Relaxed structures from a DFT study of the aqueous oxidation of the Ge-Si bond of Ge(SiH3)(OH)2-SiH3 (a cluster model of SiGe) by HOCl; 3 further explicit waters, multistep oxidation

They can include metastable forms and fragments. Learned potentials proposed many of the starting structures.

The reactants' complex (1 Cl, 1 Ge, 15 H, 6 O and 2 Si atoms, singlet), relaxed in B3LYP-D4 in a continuum of water:
25
pbc="F F F"
O 0.273 -1.027 -1.092
Ge 0.12 -0.671 0.694
O -0.263 1.127 0.787
Si -1.81 -1.93 1.38
Si 2.263 -0.86 1.769
O 1.417 2.615 -0.427
Cl 2.441 3.235 0.786
O -1.967 -0.161 -2.388
O -2.67 1.54 -0.37
O 2.359 0.499 -2.035
H 1.048 -0.549 -1.483
H -3.397 1.161 0.148
H -1.455 -3.371 1.405
H -2.914 -1.697 0.417
H -2.214 -1.488 2.738
H 2.643 -2.294 1.818
H 3.269 -0.095 0.994
H 2.16 -0.32 3.147
H 0.725 2.043 0.082
H -2.552 -0.922 -2.518
H -1.149 -0.532 -1.968
H -1.168 1.327 0.421
H -2.528 0.906 -1.119
H 3.209 0.173 -1.7
H 2.16 1.29 -1.487

The products' complex (1 Cl, 1 Ge, 15 H, 6 O and 2 Si atoms, singlet), relaxed in B3LYP-D4 in a continuum of water:
25
pbc="F F F"
O 1.654 0.383 -0.755
Ge 0.25 -0.738 -1.055
O 0.282 -1.819 0.352
Si 0.361 -1.9 -3.149
Si -2.553 0.627 -1.786
O -1.198 0.336 -0.874
Cl -0.876 -1.098 3.182
O 1.57 1.672 1.486
O -0.966 1.604 1.614
O 2.074 -0.102 3.271
H 1.879 0.931 -1.525
H -0.115 -1.477 1.191
H 0.46 -0.876 -4.212
H 1.568 -2.754 -3.1
H -0.875 -2.704 -3.277
H -2.712 2.091 -1.941
H -2.397 -0.009 -3.119
H -3.742 0.064 -1.105
H 2.293 0.257 4.145
H 0.535 1.739 1.573
H 1.697 1.198 0.595
H -1.137 1.244 0.714
H -1.065 0.812 2.197
H 1.849 1.001 2.215
H 1.164 -0.483 3.363

An intermediate (1 Cl, 1 Ge, 15 H, 6 O and 2 Si atoms, singlet), relaxed in B3LYP-D4 in a continuum of water:
25
pbc="F F F"
O -1.659 -0.457 0.936
Ge -0.435 0.926 0.514
O 0.08 0.36 -1.256
Si 1.49 -0.059 1.654
Si -1.553 3.363 0.328
O -2.388 4.954 0.354
Cl -2.263 5.865 -1.095
O -1.086 -2.926 0.172
O 2.993 -2.508 -1.169
O 0.461 -2.044 -1.677
H -2.569 -0.186 0.74
H -0.478 0.769 -1.937
H 1.358 0.111 3.129
H 1.661 -1.515 1.386
H 2.75 0.623 1.244
H -2.006 3.152 1.726
H -0.182 3.846 0.035
H -2.288 2.758 -0.812
H 3.128 -2.57 -0.209
H -1.343 -2.021 0.523
H -0.62 -3.365 0.901
H -0.109 -2.49 -0.949
H 3.322 -3.349 -1.524
H 1.43 -2.248 -1.48
H 0.306 -0.989 -1.534

An intermediate (1 Cl, 1 Ge, 15 H, 6 O and 2 Si atoms, singlet), relaxed in B3LYP-D4 in a continuum of water:
25
pbc="F F F"
O 1.15 -0.008 0.394
Ge -0.868 0.075 0.562
O -1.287 -0.986 -0.934
Si -0.968 -1.749 2.202
Si -1.358 2.81 0.149
O -1.776 4.51 -0.118
Cl -0.521 5.453 -0.805
O 2.102 1.869 -1.219
O 2.211 -2.317 -0.181
O 0.05 -3.237 -1.509
H 1.525 0.689 -0.221
H -1.449 -0.43 -1.713
H -0.291 -1.348 3.467
H -2.392 -2.039 2.535
H -0.346 -3.019 1.733
H -2.695 2.514 0.705
H -0.203 2.946 1.062
H -1.039 2.384 -1.233
H 1.585 -0.898 0.173
H 1.442 2.078 -1.9
H 2.224 2.702 -0.736
H -0.412 -3.972 -1.079
H 2.358 -2.832 0.627
H 1.456 -2.768 -0.648
H -0.501 -2.43 -1.312
